Relaxed structures: amorphous Al35Ti7Te58 oxide

A learned potential made each cell by melting and quenching, and DFT then relaxed it at 0 K.

A cell of the glass, with its volume free (Al12O64Te20Ti3), relaxed in r2SCAN+rVV10:
99
Lattice="11.2382 0 0 0 11.2382 0 0 0 11.2382" pbc="T T T"
O 7.255 7.011 0.019
O 0.429 8.593 0.149
O 5.884 9.938 0.083
Te 1.689 0.712 0.348
Te 10.398 4.777 0.523
O 6.951 1.87 0.587
O 2.52 10.285 0.58
Te 8.877 1.976 0.664
O 0.284 2.867 0.938
O 11.147 11.167 0.947
O 9.164 9.104 1.024
O 9.755 6.484 1.146
Te 5.244 8.657 1.297
O 8.922 3.828 1.387
Al 8.303 7.586 1.353
O 4.908 3.127 1.469
O 2.58 7.741 1.667
O 3.634 5.423 1.84
Te 1.152 9.002 1.94
O 2.149 1.385 2.089
O 6.853 8.391 2.213
Te 5.781 1.537 2.286
O 11.161 4.901 2.342
O 4.66 10.022 2.506
Te 1.228 3.173 2.564
O 6.32 5.448 2.723
Al 4.942 4.339 2.838
O 0.191 7.704 2.941
Al 10.307 6.374 3.014
O 7.692 1.514 3.067
O 8.556 6.86 3.116
Te 2.986 6.58 3.402
O 4.633 7.437 3.52
O 5.492 2.833 3.746
O 0.189 2.322 3.856
Te 6.877 6.651 4.034
O 3.89 4.914 4.214
O 2.7 9.051 4.168
O 4.997 0.502 4.274
Te 4.466 9.902 4.468
Te 8.532 1.882 4.727
O 10.278 5.825 4.733
Te 1.696 0.778 4.91
O 8.984 0.096 4.985
O 3.071 2.262 5.121
O 1.593 4.85 5.1
O 7.198 5.227 5.255
O 0.444 10.135 5.344
Al 4.965 1.975 5.376
Al 3.059 3.967 5.74
O 3.109 10.807 5.75
O 6.961 1.931 5.768
O 1.064 7.458 5.79
Ti 1.966 9.049 6.019
Al 10.043 10.302 5.956
Te 0.289 5.774 6.076
O 4.808 3.661 6.255
O 9.299 8.783 6.425
O 0.991 1.224 6.55
Al 6.138 4.787 6.582
O 3.521 8.249 6.75
O 5.124 1.202 7.071
O 5.186 6.158 7.167
Te 5.418 8.011 7.237
O 2.09 3.856 7.395
O 10.08 11.122 7.537
Al 6.57 2.153 7.64
O 7.186 3.891 7.699
O 1.597 9.968 7.697
O 10.335 3.628 7.818
Al 0.533 0.215 8.016
O 7.446 7.452 7.976
Te 9.308 7.77 8.031
O 8.158 1.7 8.294
O 6.915 10.497 8.6
Te 0.783 3.535 8.72
Al 8.737 3.485 8.711
O 0.395 7.706 8.701
Te 3.917 1.384 8.762
Ti 8.559 11.148 8.768
O 0.797 1.694 9.002
O 5.097 8.29 9.07
O 4.173 10.806 9.076
O 5.54 2.393 9.171
O 9.26 9.188 9.299
O 8.602 5.174 9.533
Te 1.538 8.924 9.469
Al 5.589 9.93 9.597
O 0.425 10.491 9.68
Te 6.839 5.776 9.898
O 9.345 2.797 10.284
O 3.708 4.283 10.439
O 8.971 0.161 10.503
O 3.887 1.644 10.748
Al 5.055 3.111 10.863
O 6.407 4.308 10.95
Ti 10.153 9.975 11.123
O 1.398 5.568 11.223
Te 3.176 5.908 11.173

A cell of the glass, with its volume free (Al12O64Te21Ti2), relaxed in r2SCAN+rVV10:
99
Lattice="11.3063 0 0 0 11.3063 0 0 0 11.3063" pbc="T T T"
O 10.324 7.184 0.128
O 3.417 10.97 0.148
Ti 9.307 8.757 0.235
Te 5.117 10.235 0.309
O 0.457 0.297 0.425
O 8.965 1.084 0.425
O 4.322 5.41 0.398
O 10.987 4.566 0.629
Al 4.815 7.085 0.711
Te 5.167 3.871 1.037
O 1.164 9.267 1.003
O 2.245 3.47 1.292
O 6.424 7.13 1.389
Al 10.455 6.049 1.478
O 9.727 9.999 1.596
Te 0.529 3.113 1.677
Al 1.784 7.7 1.658
O 3.565 7.528 1.874
Al 0.136 10.52 1.905
Te 8.241 1.657 2.051
O 6.568 4.564 2.078
O 4.963 9.788 2.101
O 6.977 0.287 2.176
O 8.988 5.451 2.222
O 0.542 6.621 2.392
O 8.685 7.943 2.356
Te 7.394 6.313 2.748
O 1.58 11.267 2.763
O 9.763 1.024 3.06
Al 3.98 8.722 3.178
O 0.101 4.114 3.282
O 2.138 8.572 3.469
Te 9.189 9.317 3.631
O 11.07 9.719 3.561
Te 5.683 0.554 4.142
O 4.807 3.787 4.05
O 2.441 5.375 4.218
O 5.048 7.841 4.315
O 3.725 10.216 4.35
Te 1.791 10.264 4.316
O 7.228 1.651 4.402
Te 0.558 5.564 4.428
O 6.529 10.189 4.634
O 0.462 1.609 4.755
O 9.603 7.967 4.93
O 9.317 3.082 4.973
Te 7.532 3.878 5.096
Te 9.975 1.293 5.151
Te 3.699 4.345 5.37
O 2.722 2.761 5.557
O 8.506 5.464 5.701
Te 5.583 8.84 5.816
O 0.529 4.296 5.937
O 5.252 0.664 6.064
O 7.157 7.949 6.148
Al 1.108 2.412 6.325
Ti 9.111 7.019 6.502
O 6.818 3.378 6.706
O 10.697 1.972 6.917
O 10.737 6.454 6.998
O 1.822 0.851 7.183
O 4.536 6.984 7.161
O 11.122 10.077 7.352
Te 7.398 1.05 7.61
Al 11.276 4.875 7.604
Te 1.7 10.273 7.637
Te 4.124 1.276 7.662
O 1.352 3.528 8.01
O 9.065 8.478 8.046
O 8.094 6.308 8.237
O 3.777 10.838 8.193
O 8.011 10.705 8.304
O 9.971 4.013 8.395
O 2.021 7.047 8.399
Al 9.767 10.177 8.545
Al 10.073 2.222 8.559
O 5.822 1.145 8.665
O 3.711 4.746 8.671
O 8.294 2.135 8.824
Te 3.887 6.705 8.845
Te 7.312 7.983 8.811
O 10.318 0.512 9.118
Te 7.204 4.679 9.358
O 0.225 5.495 9.463
O 1.531 10.043 9.505
O 3.274 2.086 9.589
Te 2.363 3.683 9.627
O 6.21 6.277 9.824
Te 0.616 7.344 9.824
Al 10.267 4.341 10.205
O 10.097 9.595 10.244
O 10.823 2.624 10.282
O 8.615 4.855 10.586
O 7.749 8.405 10.626
Al 10.424 0.939 10.796
O 6.171 3.571 10.786
O 4.752 8.506 10.917
O 1.828 6.981 11.194
Al 1.769 10.508 11.163

A cell of the glass, with its volume free (Al12O64Te20Ti3), relaxed in r2SCAN+rVV10:
99
Lattice="11.2078 0 0 0 11.2078 0 0 0 11.2078" pbc="T T T"
O 0.334 5.765 0.029
O 5.859 1.649 0.064
Al 4.316 2.507 0.1
O 8.513 1.292 0.361
Te 9.482 7.564 0.399
Al 8.61 3.072 0.541
O 10.575 9.904 0.527
O 4.82 4.05 0.7
O 6.136 8.749 0.725
Al 1.419 1.577 0.808
O 3.179 1.489 0.917
O 2.777 5.795 0.869
O 3.504 9.74 1.022
Al 0.398 4.286 1.068
O 6.097 6.018 1.228
O 9.816 4.154 1.278
Al 4.346 5.57 1.715
O 1.412 0.04 1.784
O 8.261 7.551 1.78
O 1.46 8.198 1.76
Al 0.569 9.763 1.824
O 0.723 2.671 2.042
Al 6.296 7.58 2.113
O 7.662 3.335 2.218
Al 3.197 0.026 2.269
Al 3.154 8.493 2.275
O 5.009 0.184 2.408
O 4.38 7.308 2.385
O 0.665 4.998 2.797
O 3.78 4.593 3.105
Te 8.773 4.489 3.194
Te 5.65 1.65 3.329
O 10.847 9.373 3.267
Te 8.138 10.303 3.322
O 7.377 0.885 3.444
O 6.613 9.158 3.373
O 2.974 9.696 3.525
O 2.92 1.312 3.628
O 9.962 3.102 3.845
O 6.502 6.706 3.803
Te 11.162 7.555 3.781
Te 0.664 3.441 3.852
O 1.543 7.753 4.765
Te 3.942 5.039 4.905
O 5.523 4.006 5.036
O 5.112 0.98 5.078
O 8.13 4.455 5.116
O 9.885 7.737 5.144
O 8.532 10.307 5.099
Te 6.332 7.877 5.242
Al 2.901 8.932 5.224
O 4.461 8.046 5.338
O 0.796 1.059 5.439
Te 3.011 1.213 5.476
O 2.864 3.654 5.55
O 11.155 4.976 5.57
O 3.153 10.574 5.961
Te 10.418 0.6 6.336
O 7.463 2.066 6.367
Te 6.887 4.364 6.514
O 6.395 6.324 6.511
Al 10.1 8.453 6.713
O 10.95 10.017 6.663
Te 6.335 0.816 7.078
O 2.303 8.561 7.109
Te 0.658 5.587 7.173
O 4.841 1.899 7.489
O 4.093 4.885 7.579
O 10.788 7.075 7.614
O 8.651 8.918 7.603
O 8.39 4.897 7.881
Ti 3.538 3.165 8.04
Te 2.069 10.203 7.979
O 10.836 1.125 8.139
O 1.732 2.842 8.101
O 10.964 4.503 8.537
Te 4.267 6.544 8.632
Te 7.645 7.892 8.808
O 7.234 1.137 8.888
O 6.202 9.038 8.904
O 3.485 10.188 9.156
Ti 0.35 2.72 9.336
Ti 9.108 4.63 9.432
O 2.598 5.892 9.38
O 0.653 9.53 9.375
O 5.642 5.72 9.598
O 3.862 2.964 9.704
Te 10.552 10.741 10.018
O 9.786 3.007 10.075
O 8.633 8.768 10.309
O 8.891 6.241 10.379
O 4.027 7.774 10.432
O 0.546 0.926 10.514
O 7.583 4.016 10.639
Te 7.1 0.439 10.661
Te 4.815 9.472 10.808
O 1.149 3.2 10.94
Te 1.832 6.89 10.939
Al 6.146 4.915 11.094

A cell of the glass, with its volume free (Al12O62Te20Ti2), relaxed in r2SCAN+rVV10:
96
Lattice="11.061 0 0 0 11.061 0 0 0 11.061" pbc="T T T"
Te 4.74 6.953 0.113
Te 8.329 11.037 0.081
O 5.85 2.74 0.533
O 8.531 9.063 0.476
Al 7.956 7.434 0.705
O 1.45 4.817 0.902
O 1.778 0.126 1.114
Te 4.682 0.508 1.091
O 4.065 9.764 1.108
O 0.01 9.274 1.164
Al 1.047 1.72 1.276
O 6.323 7.268 1.251
Te 7.159 3.868 1.394
Te 2.009 9.342 1.498
Te 3.095 4.211 1.608
O 6.401 0.1 1.687
O 3.717 6.67 1.665
O 2.433 2.511 1.994
O 8.826 10.955 1.999
O 9.085 7.373 2.093
Al 9.564 9.213 2.107
O 7.942 2.408 2.399
O 10.892 1.811 2.531
O 9.55 4.52 2.572
O 6.145 4.464 2.78
O 0.592 6.7 2.929
Al 7.36 0.783 3.109
Ti 9.916 6.167 3.151
Ti 9.693 2.779 3.312
O 2.481 4.687 3.415
Te 5.407 7.879 3.827
O 9.611 9.137 3.949
O 3.804 10.677 3.869
O 5.823 1.434 3.955
Te 2.149 6.461 3.985
O 7.252 7.635 4.049
O 1.15 9.718 4.215
O 6.909 10.287 4.199
O 8.692 1.432 4.377
Te 1.924 0.384 4.535
O 4.974 6.131 4.462
O 10.513 3.402 4.89
Al 8.062 9.079 4.897
O 9.597 6.068 4.955
Te 5.277 0.044 5.095
Te 6.6 5.188 5.26
Al 10.716 9.769 5.315
O 1.325 5.914 5.537
O 5.221 8.567 5.612
O 5.439 3.797 5.826
O 0.52 0.199 6.026
O 9.065 10.449 5.953
O 2.926 0.602 6.114
Te 10.198 4.751 6.22
Te 8.841 1.26 6.281
O 8.447 4.106 6.515
O 7.767 8.36 6.499
O 7.067 1.2 6.687
O 2.375 8.475 6.669
O 10.621 8.541 6.674
O 6.307 6.175 6.81
Te 4.926 2.6 7.24
Te 3.143 6.815 7.171
Al 6.106 7.991 7.306
Al 1.797 0.445 7.603
O 3.397 3.597 7.634
O 9.328 6.523 7.926
Al 0.931 8.524 7.851
O 5.837 9.779 8.007
Te 9.023 8.497 8.054
O 4.521 7.57 8.184
O 1.227 1.933 8.292
O 3.521 0.456 8.425
O 1.675 6.954 8.412
O 1.128 10.149 8.572
O 5.874 3.257 8.717
O 7.237 7.546 8.863
Al 2.275 3.137 8.973
Te 7.995 5.602 9.034
O 1.162 4.484 9.127
Te 4.384 10.034 9.162
O 10.714 8.269 9.258
O 9.528 4.174 9.436
Te 10.094 2.363 9.614
Al 5.04 3.595 10.244
O 3.174 5.896 10.21
Al 0.283 9.621 10.247
O 5.322 0.238 10.335
O 3.399 3.047 10.333
Te 1.295 5.927 10.281
O 10.084 10.913 10.331
O 5.564 5.241 10.742
O 8.585 6.23 10.694
O 1.922 8.887 10.74
O 0.412 2.443 10.879
O 8.748 2 10.95

A cell of the glass, with its volume free (Al12O62Te20Ti2), relaxed in r2SCAN+rVV10:
96
Lattice="11.1905 0 0 0 11.1905 0 0 0 11.1905" pbc="T T T"
Ti 10.192 5.351 0.093
O 0.667 10.244 0.143
O 1.253 1.798 0.272
O 8.473 5.125 0.354
Al 5.678 2.227 0.524
O 3.515 4.279 0.548
O 3.993 1.731 0.694
Te 5.605 8.606 1.327
O 2.541 8.836 1.443
O 6.843 1.107 1.481
O 10.229 1.143 1.466
O 11.149 4.128 1.496
O 9.776 9.243 1.473
Al 10.801 10.628 1.494
Al 0.42 2.408 1.738
O 4.977 10.371 1.684
Te 2.978 0.657 1.756
O 10.375 6.549 1.956
O 5.741 3.259 2.107
Te 8.917 7.813 2.246
O 7.214 9.579 2.319
O 1.954 6.136 2.418
Te 8.753 2.197 2.488
Al 0.37 5.435 2.639
O 1.9 2.057 2.701
Te 4.64 4.634 2.652
Ti 2.441 7.78 2.931
Te 6.417 0.002 3.005
O 0.513 10.681 3.013
O 3.996 0.941 3.312
O 8.357 0.687 3.507
O 10.579 2.418 3.457
O 4.082 7.762 3.635
O 6.06 5.251 3.92
O 3.771 3.709 4.037
O 9.371 8.177 4.021
O 8.374 3.476 4.161
O 1.2 8.34 4.165
Al 2.965 2.115 4.314
O 0.135 5.001 4.308
O 6.668 7.971 4.468
Te 0.309 9.931 4.703
Te 10.959 3.376 5.12
Te 6.968 4.196 5.233
O 1.491 2.731 5.257
O 4.637 9.797 5.391
O 1.801 10.74 5.439
Te 4.99 7.968 5.498
O 8.124 9.982 5.712
O 3.668 1.296 5.757
Te 8.093 8.033 5.817
O 7.924 5.608 5.888
O 6.611 0.938 6.117
O 2.641 6.41 6.413
Al 3.37 10.656 6.401
Al 5.033 1.503 6.806
O 6.476 8.186 6.934
Te 2.894 4.702 7.154
Te 1.344 8.047 7.275
Te 7.585 11.029 7.321
O 9.577 0.178 7.406
O 2.915 9.108 7.355
O 1.088 4.499 7.648
O 5.31 2.935 7.704
O 4.373 0.139 7.819
O 10.489 6.732 7.841
O 7.742 1.675 8.392
Te 9.267 3.032 8.533
O 0.493 9.37 8.609
O 0.686 0.682 8.727
O 9.021 9.094 8.658
O 7.684 4.081 8.822
Al 0.363 5.7 8.849
O 1.684 7.016 8.787
O 3.644 5.058 8.904
Al 9.407 7.426 9.03
Al 6.345 2.666 9.091
Te 10.3 10.614 9.087
O 2.92 2.079 9.19
O 7.791 6.707 9.335
Al 4.037 0.735 9.475
O 10.209 4.605 9.5
Te 1.124 2.297 9.644
Te 6.127 7.765 9.61
O 5.601 1.293 10.037
O 9.779 2.095 10.04
Al 7.201 5.059 10.303
O 1.233 5.146 10.423
O 3.124 10.758 10.443
O 5.728 6.135 10.513
O 10.338 6.973 10.488
O 6.324 3.531 10.698
Te 3.039 5.687 10.671
Te 2.147 9.214 10.747
O 4.539 8.517 10.865
O 7.016 8.612 11.13

A cell of the glass, with its volume free (Al12O64Te20Ti3), relaxed in r2SCAN+rVV10:
99
Lattice="11.3267 0 0 0 11.3267 0 0 0 11.3267" pbc="T T T"
Te 6.831 11.324 0.105
Te 3.729 2.422 0.207
O 8.473 0.661 0.648
O 7.12 4.763 0.75
O 2.221 1.657 0.939
O 9.8 5.184 0.934
Te 6.364 6.754 0.859
Te 8.601 3.674 0.994
O 1 3.937 0.952
O 4.756 5.593 0.985
Al 10.04 11.291 1.199
O 10.836 1.473 1.356
O 0.067 8.204 1.452
O 6.612 10.21 1.612
Te 0.236 5.527 1.703
Al 0.821 2.394 1.933
Te 2.973 8.167 2.051
O 3.564 9.915 2.303
O 3.698 3.485 2.44
O 9.508 9.99 2.39
O 2.601 5.817 2.808
O 4.582 7.482 2.793
Te 4.429 5.315 2.907
O 0.685 10.482 2.895
O 6.676 3.196 3.082
O 11.209 3.738 3.081
Al 10.962 8.968 3.078
Ti 7.701 9.891 3.104
O 4.499 0.948 3.412
O 1.686 1.741 3.506
O 10.294 7.316 3.514
O 1.786 8.038 3.571
O 7.815 8.183 3.593
O 8.01 5.489 3.689
Al 4.342 10.529 3.743
Ti 3.523 2.292 3.862
O 10.549 1.094 4.17
O 8.098 11.298 4.218
O 5.945 10.109 4.269
Te 0.798 0.184 4.447
O 9.02 3.017 4.561
Al 2.019 6.483 4.554
Te 7.298 3.827 4.663
Te 8.887 6.894 4.662
Al 8.994 1.263 5.04
Te 11.154 3.865 5.004
O 1.465 4.834 4.987
O 10.978 9.369 5.038
O 4.276 3.615 5.072
O 3.733 6.385 5.109
O 3.305 10.378 5.151
O 10.133 5.391 5.361
Al 6.699 11.197 5.461
O 7.243 1.657 5.734
O 3.057 1.648 5.875
O 6.142 7.445 5.996
O 1.404 7.293 6.069
Te 4.296 7.636 6.402
Al 3.714 0.074 6.495
O 5.409 0.373 6.647
O 9.637 0.653 6.574
O 7.601 10.112 6.594
Te 0.462 8.757 6.655
Te 3.393 3.335 6.776
Al 6.931 8.606 7.105
Al 6.435 1.831 7.352
O 10.384 7.814 7.439
O 1.112 2.2 7.555
O 4.936 2.818 7.688
O 7.572 3.297 7.73
O 4.206 6.194 7.713
O 2.978 10.861 7.992
Te 8.934 11.233 8.125
O 5.473 8.643 8.16
O 7.873 8.108 8.463
O 7.343 0.813 8.552
O 9.009 5.508 8.598
Al 9.342 7.236 8.768
O 1.851 5.561 8.998
O 2.702 8.278 9.008
O 9.965 1.327 9.054
Te 0.482 1.777 9.233
Te 7.561 4.475 9.154
Te 3.338 6.586 9.428
O 0.114 3.518 9.777
Ti 6.31 8.593 9.8
Te 3.259 10.604 9.814
O 3.648 1.183 10.008
O 5.064 10.264 10.049
O 9.933 7.745 10.338
O 8.572 3.354 10.414
O 6.992 6.799 10.389
O 7.536 9.892 10.419
O 2.982 3.79 10.513
Al 1.333 4.572 10.471
Te 0.117 8.633 10.963
O 10.717 10.352 11.158
O 0.902 6.146 11.311
O 5.215 8.085 11.314
